Relaxed structures: Fm-3m VN(100) on F-43m ScPtSb(110)

10 cells of VN(100) on 3 of ScPtSb(110), with [01-3] along [001]; the film is strained by +3.7% and −2.2% in the plane and −0.1% along its normal. The learned potential PET-MAD placed the film on the substrate, for up to three pairs of terminations. DFT then relaxed up to 6 Å on each side of the interface, with the rest of the substrate held and the rest of the film rigid, and the same atoms of each slab alone.

The interface (60 N, 30 Pt, 30 Sb, 30 Sc and 60 V atoms), relaxed in r2SCAN+rVV10:
210
Lattice="0 6.3384 0 -13.4459 0 0 0 0 48" pbc="T T F"
Sb -11.202 6.236 7.454
Sb -6.72 6.236 7.454
Sb -2.238 6.236 7.454
Sc -11.202 3.084 7.733
Sc -6.72 3.084 7.733
Sc -2.238 3.084 7.733
Pt -13.444 1.497 7.816
Pt -8.963 1.497 7.816
Pt -4.481 1.497 7.816
Sb -8.964 3.183 9.885
Sb -4.482 3.183 9.885
Sb 0 3.183 9.885
Pt -11.208 4.739 9.883
Pt -6.726 4.739 9.883
Pt -2.244 4.739 9.883
Sc -8.963 6.318 9.866
Sc -4.481 6.318 9.866
Sc 0.001 6.318 9.866
Sb -11.205 0 12.118
Sb -6.723 0 12.118
Sb -2.241 0 12.118
Pt -8.964 1.585 12.118
Pt -4.482 1.585 12.118
Pt 0 1.585 12.118
Sc -11.205 3.169 12.118
Sc -6.723 3.169 12.118
Sc -2.241 3.169 12.118
Sc -8.964 0 14.359
Sc -4.482 0 14.359
Sc 0 0 14.359
Sb -8.964 3.169 14.359
Sb -4.482 3.169 14.359
Sb 0 3.169 14.359
Pt -11.205 4.754 14.359
Pt -6.723 4.754 14.359
Pt -2.241 4.754 14.359
Sb -11.205 0 16.6
Sb -6.723 0 16.6
Sb -2.241 0 16.6
Pt -8.964 1.585 16.6
Pt -4.482 1.585 16.6
Pt 0 1.585 16.6
Sc -11.205 3.169 16.6
Sc -6.723 3.169 16.6
Sc -2.241 3.169 16.6
Sc -8.964 0 18.841
Sc -4.482 0 18.841
Sc 0 0 18.841
Sb -8.964 3.169 18.841
Sb -4.482 3.169 18.841
Sb 0 3.169 18.841
Pt -11.205 4.754 18.841
Pt -6.723 4.754 18.841
Pt -2.241 4.754 18.841
Sb -11.205 0 21.082
Sb -6.723 0 21.082
Sb -2.241 0 21.082
Pt -8.964 1.585 21.082
Pt -4.482 1.585 21.082
Pt 0 1.585 21.082
Sc -11.205 3.169 21.082
Sc -6.723 3.169 21.082
Sc -2.241 3.169 21.082
Sb -0.015 3.149 23.34
Sb -8.98 3.191 23.28
Sb -4.455 3.159 23.321
Pt -11.227 4.765 23.31
Pt -6.713 4.759 23.271
Sc -8.98 6.334 23.302
Sc -4.449 6.32 23.327
Sc -0.016 6.324 23.349
Pt -2.233 4.746 23.377
Sc -6.731 3.158 25.443
Sb -6.725 0.082 25.452
Pt -4.431 1.527 25.517
Pt -8.979 1.601 25.479
Sc -11.208 3.208 25.546
Sb -11.201 0.047 25.569
Pt -0.025 1.55 25.571
Sc -2.244 3.162 25.67
Sb -2.239 6.288 25.713
Pt -6.81 4.815 27.477
Sb -8.962 3.273 27.636
Sb -13.324 3.137 27.744
Sb -4.721 3.11 27.69
Pt -11.179 4.818 27.708
Sc -8.806 0.191 27.907
Sc -13.388 0.08 28.043
Pt -2.24 4.751 27.974
Sc -4.681 6.241 28.002
N -8.074 0.677 29.983
N -1.054 0.79 30.115
N -10.673 1.988 30.125
N -12.139 5.872 30.1
N -5.187 5.902 30.078
N -3.732 2.029 30.243
N -2.504 4.581 30.226
V -10.299 0.036 30.347
V -8.783 2.584 30.305
N -6.721 3.246 30.272
V -4.249 3.878 30.33
N -9.318 4.574 30.318
V -7.304 5.052 30.308
V -2.963 0.273 30.412
V -6.251 1.414 30.35
V -12.586 1.637 30.385
V -1.785 2.634 30.441
N -13.293 3.416 30.365
V -11.225 3.895 30.356
V -0.643 5.181 30.487
V -5.453 5.799 32.029
V -7.849 0.844 32.065
V -1.336 0.749 32.205
V -10.69 1.964 32.225
V -11.909 5.867 32.209
N -3.323 0.139 32.319
N -9.917 0.167 32.33
N -12.695 1.385 32.349
N -5.858 1.382 32.298
V -3.799 2.128 32.274
N -8.69 2.678 32.32
V -6.724 3.192 32.316
V -13.427 3.264 32.349
N -11.358 3.919 32.336
N -4.658 3.97 32.287
V -9.451 4.641 32.281
N -7.331 5.198 32.272
N -1.894 2.682 32.407
V -2.625 4.593 32.4
N -0.545 5.235 32.397
N -1.266 0.739 34.328
N -7.864 0.799 34.267
N -10.652 2.032 34.345
N -3.9 2.059 34.35
N -5.317 5.832 34.283
N -11.889 5.869 34.317
V -3.366 0.036 34.386
V -12.694 1.376 34.416
V -5.783 1.413 34.44
V -8.554 2.596 34.392
N -6.597 3.311 34.356
N -13.269 3.357 34.386
V -11.162 3.969 34.42
V -4.492 4.051 34.392
N -2.518 4.535 34.378
N -9.246 4.572 34.359
V -7.306 5.299 34.434
V -9.784 0.201 34.469
V -1.681 2.625 34.47
V -0.367 5.335 34.475
N -10.116 0.101 36.383
N -3.393 0.101 36.383
V -8.099 0.735 36.383
V -1.376 0.735 36.383
N -12.805 1.369 36.383
N -6.082 1.369 36.383
V -10.788 2.003 36.383
V -4.065 2.003 36.383
N -8.771 2.637 36.383
N -2.048 2.637 36.383
V -6.754 3.27 36.383
V -0.031 3.27 36.383
N -11.46 3.904 36.383
N -4.737 3.904 36.383
V -9.443 4.538 36.383
V -2.72 4.538 36.383
N -7.426 5.172 36.383
N -0.703 5.172 36.383
V -12.132 5.806 36.383
V -5.409 5.806 36.383
N -7.984 0.762 38.404
N -1.261 0.762 38.404
N -10.673 2.03 38.404
N -3.951 2.03 38.404
N -13.363 3.297 38.404
N -6.64 3.297 38.404
N -9.329 4.565 38.404
N -2.606 4.565 38.404
N -12.018 5.833 38.404
N -5.295 5.833 38.404
V -9.965 0.14 38.501
V -3.243 0.14 38.501
V -12.655 1.408 38.501
V -5.932 1.408 38.501
V -8.621 2.676 38.501
V -1.898 2.676 38.501
V -11.31 3.943 38.501
V -4.587 3.943 38.501
V -7.276 5.211 38.501
V -0.553 5.211 38.501
V -8.218 0.719 40.304
V -1.495 0.719 40.304
V -10.907 1.987 40.304
V -4.184 1.987 40.304
V -6.873 3.254 40.304
V -0.15 3.254 40.304
V -9.562 4.522 40.304
V -2.839 4.522 40.304
V -12.251 5.79 40.304
V -5.529 5.79 40.304
N -10.178 0.096 40.541
N -3.456 0.096 40.541
N -12.868 1.364 40.541
N -6.145 1.364 40.541
N -8.834 2.632 40.541
N -2.111 2.632 40.541
N -11.523 3.899 40.541
N -4.8 3.899 40.541
N -7.489 5.167 40.541
N -0.766 5.167 40.541

The strained slab of Fm-3m VN(100) alone (60 N and 60 V atoms), relaxed in r2SCAN+rVV10:
120
Lattice="0 6.3384 0 -13.4459 0 0 0 0 24" pbc="T T F"
N -9.274 4.384 6.727
N -7.92 0.545 6.805
N -0.97 0.697 6.774
N -10.516 1.833 6.761
N -13.087 3.219 6.777
N -2.307 4.492 6.789
N -11.843 5.689 6.828
N -3.641 1.932 6.881
N -6.602 3.072 6.852
N -5.173 5.65 6.925
V -7.373 4.865 7.047
V -2.854 0.115 7.1
V -6.115 1.191 7.069
V -12.453 1.3 7.101
V -8.606 2.517 7.084
V -1.508 2.586 7.075
V -11.143 3.703 7.063
V -4.104 3.815 7.101
V -0.343 5.14 7.072
V -9.929 6.29 7.06
V -5.333 5.689 8.82
V -7.663 0.62 8.861
V -1.265 0.564 8.866
V -10.657 1.818 8.895
V -3.686 1.993 8.906
V -13.146 3.154 8.897
V -9.179 4.422 8.863
V -2.513 4.369 8.892
V -11.784 5.739 8.912
N -12.624 1.219 9.009
N -5.708 1.256 9.007
N -8.575 2.464 8.969
N -1.701 2.517 9.001
V -6.567 3.032 8.955
N -11.172 3.784 8.981
N -4.54 3.814 8.994
N -7.21 4.986 8.96
N -0.423 5.061 8.971
N -9.786 6.333 8.969
N -3.195 6.314 8.995
N -7.741 0.638 10.964
N -1.147 0.602 10.982
N -10.531 1.856 10.988
N -3.742 1.895 10.997
V -8.449 2.472 11.038
N -6.459 3.146 11.012
N -13.137 3.187 10.99
N -9.128 4.428 10.966
N -2.372 4.379 10.981
N -11.782 5.676 10.991
N -5.176 5.679 10.99
V -9.661 0.048 11.134
V -12.588 1.198 11.079
V -5.623 1.294 11.127
V -1.552 2.515 11.133
V -10.998 3.781 11.132
V -4.326 3.88 11.096
V -7.165 5.103 11.098
V -0.284 5.157 11.108
V -3.209 6.205 11.064
V -7.991 0.57 13.04
V -1.268 0.57 13.04
N -12.697 1.204 13.04
N -5.974 1.204 13.04
V -10.68 1.838 13.04
V -3.957 1.838 13.04
N -8.663 2.471 13.04
N -1.94 2.471 13.04
V -13.369 3.105 13.04
V -6.646 3.105 13.04
N -11.352 3.739 13.04
N -4.629 3.739 13.04
V -9.335 4.373 13.04
V -2.613 4.373 13.04
N -7.319 5.007 13.04
N -0.596 5.007 13.04
V -12.025 5.641 13.04
V -5.302 5.641 13.04
N -10.008 6.275 13.04
N -3.285 6.275 13.04
N -7.876 0.597 15.061
N -1.153 0.597 15.061
N -10.566 1.864 15.061
N -3.843 1.864 15.061
N -13.255 3.132 15.061
N -6.532 3.132 15.061
N -9.221 4.4 15.061
N -2.498 4.4 15.061
N -11.91 5.668 15.061
N -5.187 5.668 15.061
V -12.547 1.243 15.158
V -5.824 1.243 15.158
V -8.513 2.51 15.158
V -1.79 2.51 15.158
V -11.202 3.778 15.158
V -4.479 3.778 15.158
V -7.169 5.046 15.158
V -0.446 5.046 15.158
V -9.858 6.313 15.158
V -3.135 6.313 15.158
V -8.11 0.554 16.96
V -1.387 0.554 16.96
V -10.799 1.822 16.96
V -4.076 1.822 16.96
V -6.765 3.089 16.96
V -0.042 3.089 16.96
V -9.454 4.357 16.96
V -2.732 4.357 16.96
V -12.144 5.625 16.96
V -5.421 5.625 16.96
N -12.76 1.199 17.197
N -6.037 1.199 17.197
N -8.726 2.467 17.197
N -2.003 2.467 17.197
N -11.415 3.734 17.197
N -4.692 3.734 17.197
N -7.382 5.002 17.197
N -0.659 5.002 17.197
N -10.071 6.27 17.197
N -3.348 6.27 17.197
